Relaxed structures: I4/mmm In(101) on Im-3m K(110)

8 cells of In(101) on 4 of K(110), with [1-5-1] along [1-13]; the film is strained by +4.7% and −0.3% in the plane and −3.5% along its normal. The learned potential PET-MAD placed the film on the substrate, for up to three pairs of terminations. DFT then relaxed up to 6 Å on each side of the interface, with the rest of the substrate held and the rest of the film rigid, and the same atoms of each slab alone.

The interface (In40K16), relaxed in r2SCAN+rVV10:
56
Lattice="1.5311 8.6614 0 -9.1868 0 0 0 0 38.4" pbc="T T F"
K -7.654 2.164 6.928
K -3.061 2.164 6.928
K -4.592 6.495 6.928
K 0.001 6.495 6.928
K -4.593 0 10.672
K 0 0 10.672
K -6.125 4.331 10.672
K -1.531 4.331 10.672
K -3.035 2.147 14.384
K -4.574 6.492 14.389
K 0.013 6.475 14.449
K -7.614 2.174 14.456
K -4.581 0.017 18.161
K -0.002 0.031 18.196
K -1.664 4.22 18.195
K -6.027 4.512 18.232
In -3.813 6.022 20.933
In -3.713 2.675 20.968
In -6.438 0.546 21.112
In -1.075 8.168 21.087
In -0.307 1.871 21.191
In -7.15 6.883 21.213
In -0.65 5.026 21.347
In -6.795 3.731 21.453
In -2.214 1.402 23.648
In -2.777 4.57 23.637
In -3.243 7.816 23.56
In -8.136 0.257 23.719
In -5.812 5.705 23.744
In -5.344 2.304 23.758
In -0.031 6.839 23.8
In 0.476 3.499 23.874
In -4.116 0.968 26.34
In -7.37 2.051 26.34
In -1.437 3.133 26.34
In -4.691 4.216 26.34
In -7.944 5.299 26.34
In -2.011 6.381 26.34
In -5.265 7.464 26.34
In 0.668 8.547 26.34
In -6.05 0.606 28.879
In -0.117 1.689 28.879
In -3.371 2.772 28.879
In -6.625 3.854 28.879
In -0.691 4.937 28.879
In -3.945 6.02 28.879
In -7.199 7.102 28.879
In -1.266 8.185 28.879
In -7.973 0.256 31.522
In -2.039 1.339 31.522
In -5.293 2.422 31.522
In -8.547 3.504 31.522
In -2.614 4.587 31.522
In -5.867 5.67 31.522
In 0.066 6.752 31.522
In -3.188 7.835 31.522

The strained slab of I4/mmm In(101) alone (In40), relaxed in r2SCAN+rVV10:
40
Lattice="1.5311 8.6614 0 -9.1868 0 0 0 0 24" pbc="T T F"
In -6.115 0.552 6.868
In -0.181 1.631 6.867
In -3.432 2.716 6.867
In -6.686 3.798 6.87
In -0.752 4.88 6.868
In -4.009 5.965 6.867
In -7.262 7.045 6.868
In -1.33 8.127 6.868
In -8.039 0.279 9.426
In -2.106 1.362 9.425
In -5.357 2.445 9.426
In 0.573 3.526 9.426
In -2.679 4.611 9.425
In -5.933 5.693 9.426
In -0.001 6.775 9.426
In -3.254 7.859 9.426
In -4.023 0.991 11.998
In -7.277 2.074 11.998
In -1.344 3.157 11.998
In -4.597 4.239 11.998
In -7.851 5.322 11.998
In -1.918 6.405 11.998
In -5.172 7.487 11.998
In 0.762 8.57 11.998
In -5.957 0.63 14.537
In -0.024 1.712 14.537
In -3.278 2.795 14.537
In -6.531 3.878 14.537
In -0.598 4.96 14.537
In -3.852 6.043 14.537
In -7.106 7.126 14.537
In -1.172 8.209 14.537
In -7.879 0.28 17.18
In -1.946 1.362 17.18
In -5.2 2.445 17.18
In -8.454 3.528 17.18
In -2.52 4.61 17.18
In -5.774 5.693 17.18
In 0.159 6.776 17.18
In -3.095 7.858 17.18
